Relaxed structures from a DFT study of the reaction SiHCl3(g) → SiHCl2* + Cl* (dissociative adsorption) at the two atoms of one dimer (bare Si and bare Si) on otherwise H-covered Si(001)-2×1, with one C atom just under the site

They can include metastable forms and reference structures, such as a clean host or a free molecule. Learned potentials proposed many of the starting structures, and made any amorphous part.

A slab (CCl3H47Si112), relaxed in r2SCAN+rVV10 with the first 64 atoms held:
163
Lattice="15.3748 0 0 0 15.3748 0 0 0 27.5" pbc="T T F"
H 1.922 0.789 6
H 5.766 0.789 6
H 9.609 0.789 6
H 13.453 0.789 6
H 1.922 3.055 6
H 5.766 3.055 6
H 9.609 3.055 6
H 13.453 3.055 6
H 1.922 4.633 6
H 5.766 4.633 6
H 9.609 4.633 6
H 13.453 4.633 6
H 1.922 6.899 6
H 5.766 6.899 6
H 9.609 6.899 6
H 13.453 6.899 6
H 1.922 8.476 6
H 5.766 8.476 6
H 9.609 8.476 6
H 13.453 8.476 6
H 1.922 10.742 6
H 5.766 10.742 6
H 9.609 10.742 6
H 13.453 10.742 6
H 1.922 12.32 6
H 5.766 12.32 6
H 9.609 12.32 6
H 13.453 12.32 6
H 1.922 14.586 6
H 5.766 14.586 6
H 9.609 14.586 6
H 13.453 14.586 6
Si 1.922 1.922 6.968
Si 5.766 1.922 6.968
Si 9.609 1.922 6.968
Si 13.453 1.922 6.968
Si 1.922 5.766 6.968
Si 5.766 5.766 6.968
Si 9.609 5.766 6.968
Si 13.453 5.766 6.968
Si 1.922 9.609 6.968
Si 5.766 9.609 6.968
Si 9.609 9.609 6.968
Si 13.453 9.609 6.968
Si 1.922 13.453 6.968
Si 5.766 13.453 6.968
Si 9.609 13.453 6.968
Si 13.453 13.453 6.968
Si 0 1.922 8.327
Si 3.844 1.922 8.327
Si 7.687 1.922 8.327
Si 11.531 1.922 8.327
Si 0 5.766 8.327
Si 3.844 5.766 8.327
Si 7.687 5.766 8.327
Si 11.531 5.766 8.327
Si 0 9.609 8.327
Si 3.844 9.609 8.327
Si 7.687 9.609 8.327
Si 11.531 9.609 8.327
Si 0 13.453 8.327
Si 3.844 13.453 8.327
Si 7.687 13.453 8.327
Si 11.531 13.453 8.327
Si 11.56 0 9.689
Si 15.329 0.001 9.689
Si 7.647 3.833 9.658
Si 15.356 3.848 9.691
Si 3.902 3.857 9.695
Si 11.568 3.852 9.688
Si 3.904 7.675 9.695
Si 7.666 7.695 9.669
Si 11.574 7.68 9.69
Si 15.362 7.685 9.688
Si 3.858 11.534 9.678
Si 7.639 11.536 9.673
Si 11.553 11.53 9.692
Si 15.32 11.528 9.693
Si 3.865 15.372 9.679
Si 7.648 15.372 9.678
Si 9.585 3.822 10.925
Si 1.912 0 10.957
Si 1.948 3.854 10.965
Si 1.95 7.679 10.966
Si 9.605 7.676 10.953
Si 1.905 11.531 10.957
Si 9.583 11.543 10.95
Si 9.598 15.363 10.954
Si 13.441 0.007 11.145
Si 13.46 3.847 11.128
Si 5.81 3.87 11.142
Si 5.815 7.663 11.139
Si 13.47 7.691 11.125
Si 5.749 11.548 11.104
Si 5.756 15.368 11.109
Si 13.43 11.516 11.157
Si 9.588 1.915 12.249
Si 1.917 1.924 12.269
Si 9.517 5.734 12.259
Si 2.046 5.766 12.297
Si 1.908 9.609 12.271
Si 9.593 9.611 12.256
Si 1.906 13.453 12.273
Si 9.592 13.452 12.283
Si 5.751 1.918 12.487
Si 13.435 1.94 12.549
Si 13.474 5.773 12.516
Si 5.731 9.62 12.475
Si 5.754 13.456 12.523
Si 13.432 13.453 12.544
Si 6.111 5.769 12.591
Si 13.411 9.581 12.569
C 7.926 5.761 13.472
Si 3.739 1.919 13.748
Si 7.759 2.036 13.717
Si 0.171 5.768 13.749
Si 11.392 5.811 13.706
Si 3.73 9.616 13.75
Si 7.726 9.568 13.722
Si 0.112 1.936 13.775
Si 11.374 1.95 13.769
Si 3.934 5.766 13.795
Si 11.343 9.513 13.804
Si 0.102 9.595 13.777
Si 11.395 13.446 13.787
Si 0.098 13.453 13.775
Si 3.724 13.454 13.761
Si 7.778 13.469 13.777
Si 8.582 7.411 14.234
Si 8.308 4.2 14.608
Si 10.7 3.924 14.894
Si 0.719 0.006 14.986
Si 3.128 0.004 14.978
Si 10.778 0.02 14.983
Si 8.371 0.086 14.976
Si 3.187 3.849 14.976
Si 0.773 3.857 14.98
Si 0.771 7.677 14.982
Si 3.183 7.684 14.974
Si 0.715 11.526 14.987
Si 3.124 11.53 14.981
Si 8.392 11.493 14.987
Si 10.798 11.491 14.98
Si 10.737 7.592 15.111
H 7.647 4.421 15.931
H 7.306 6.914 15.972
H 11.045 3.937 16.347
H 0.192 0.008 16.383
H 3.669 0.005 16.37
H 11.3 0.033 16.381
H 7.837 0.07 16.37
H 3.693 3.777 16.379
H 0.255 3.87 16.38
H 0.257 7.659 16.384
H 3.687 7.757 16.377
H 0.189 11.526 16.384
H 3.667 11.526 16.372
H 7.847 11.493 16.375
H 11.302 11.502 16.386
Si 6.995 7.07 17.42
Cl 6.399 8.987 17.685
Cl 5.513 5.784 17.913
Cl 8.652 6.672 18.499

A slab (CCl3H47Si112), relaxed in r2SCAN+rVV10 with the first 64 atoms held:
163
Lattice="15.3748 0 0 0 15.3748 0 0 0 27.5" pbc="T T F"
H 1.922 0.789 6
H 5.766 0.789 6
H 9.609 0.789 6
H 13.453 0.789 6
H 1.922 3.055 6
H 5.766 3.055 6
H 9.609 3.055 6
H 13.453 3.055 6
H 1.922 4.633 6
H 5.766 4.633 6
H 9.609 4.633 6
H 13.453 4.633 6
H 1.922 6.899 6
H 5.766 6.899 6
H 9.609 6.899 6
H 13.453 6.899 6
H 1.922 8.476 6
H 5.766 8.476 6
H 9.609 8.476 6
H 13.453 8.476 6
H 1.922 10.742 6
H 5.766 10.742 6
H 9.609 10.742 6
H 13.453 10.742 6
H 1.922 12.32 6
H 5.766 12.32 6
H 9.609 12.32 6
H 13.453 12.32 6
H 1.922 14.586 6
H 5.766 14.586 6
H 9.609 14.586 6
H 13.453 14.586 6
Si 1.922 1.922 6.968
Si 5.766 1.922 6.968
Si 9.609 1.922 6.968
Si 13.453 1.922 6.968
Si 1.922 5.766 6.968
Si 5.766 5.766 6.968
Si 9.609 5.766 6.968
Si 13.453 5.766 6.968
Si 1.922 9.609 6.968
Si 5.766 9.609 6.968
Si 9.609 9.609 6.968
Si 13.453 9.609 6.968
Si 1.922 13.453 6.968
Si 5.766 13.453 6.968
Si 9.609 13.453 6.968
Si 13.453 13.453 6.968
Si 0 1.922 8.327
Si 3.844 1.922 8.327
Si 7.687 1.922 8.327
Si 11.531 1.922 8.327
Si 0 5.766 8.327
Si 3.844 5.766 8.327
Si 7.687 5.766 8.327
Si 11.531 5.766 8.327
Si 0 9.609 8.327
Si 3.844 9.609 8.327
Si 7.687 9.609 8.327
Si 11.531 9.609 8.327
Si 0 13.453 8.327
Si 3.844 13.453 8.327
Si 7.687 13.453 8.327
Si 11.531 13.453 8.327
Si 11.561 -0.001 9.689
Si 15.329 0.001 9.69
Si 7.647 3.833 9.658
Si 15.355 3.848 9.692
Si 3.901 3.857 9.695
Si 11.567 3.852 9.689
Si 3.902 7.675 9.694
Si 7.665 7.695 9.668
Si 11.575 7.679 9.69
Si 15.36 7.685 9.688
Si 3.857 11.535 9.677
Si 7.64 11.536 9.674
Si 11.556 11.531 9.69
Si 15.32 11.528 9.694
Si 3.864 15.372 9.679
Si 7.648 15.372 9.678
Si 9.584 3.826 10.928
Si 9.587 11.546 10.947
Si 1.912 0.002 10.959
Si 1.946 3.854 10.965
Si 1.948 7.68 10.965
Si 9.605 7.675 10.951
Si 1.906 11.531 10.958
Si 9.598 15.36 10.953
Si 13.441 0.007 11.146
Si 13.459 3.848 11.13
Si 5.809 3.871 11.142
Si 5.814 7.662 11.137
Si 13.469 7.69 11.127
Si 5.748 11.548 11.103
Si 5.755 15.366 11.108
Si 13.43 11.515 11.158
Si 9.59 1.914 12.244
Si 9.604 9.613 12.245
Si 1.919 1.926 12.273
Si 9.516 5.738 12.266
Si 2.043 5.767 12.296
Si 1.91 9.608 12.272
Si 1.906 13.454 12.273
Si 9.591 13.451 12.285
Si 5.749 1.917 12.484
Si 13.469 5.773 12.521
Si 5.73 9.619 12.471
Si 5.755 13.454 12.524
Si 13.431 13.453 12.545
Si 13.436 1.941 12.551
Si 6.107 5.771 12.591
Si 13.41 9.579 12.571
C 7.919 5.763 13.478
Si 7.76 2.03 13.707
Si 11.387 5.82 13.716
Si 7.736 9.567 13.696
Si 0.115 1.938 13.779
Si 3.742 1.922 13.753
Si 11.373 1.949 13.768
Si 0.17 5.768 13.751
Si 3.931 5.769 13.789
Si 11.342 9.505 13.806
Si 0.102 9.595 13.777
Si 3.731 9.614 13.753
Si 11.394 13.444 13.789
Si 0.098 13.454 13.775
Si 3.723 13.454 13.76
Si 7.777 13.462 13.782
Si 8.574 7.41 14.242
Si 8.299 4.194 14.6
Si 10.694 3.923 14.891
Si 0.719 0.006 14.987
Si 3.129 0.004 14.979
Si 10.776 0.018 14.983
Si 8.37 0.084 14.975
Si 0.779 3.859 14.985
Si 3.196 3.856 14.98
Si 0.77 7.677 14.983
Si 3.182 7.681 14.978
Si 0.714 11.526 14.986
Si 3.124 11.532 14.98
Si 8.389 11.478 14.985
Si 10.796 11.486 14.978
Si 10.735 7.595 15.139
H 7.623 4.384 15.918
H 11.032 3.932 16.346
H 0.193 0.007 16.384
H 3.669 0.003 16.371
H 11.297 0.033 16.382
H 7.835 0.075 16.369
H 3.718 3.805 16.38
H 0.259 3.873 16.385
H 0.254 7.66 16.384
H 3.686 7.74 16.382
H 0.19 11.526 16.384
H 3.665 11.529 16.372
H 7.837 11.452 16.372
H 11.302 11.498 16.383
Cl 6.816 7.259 16.616
H 9.195 5.856 17.475
Si 7.98 6.397 18.088
Cl 6.886 4.934 18.963
Cl 8.436 7.836 19.434
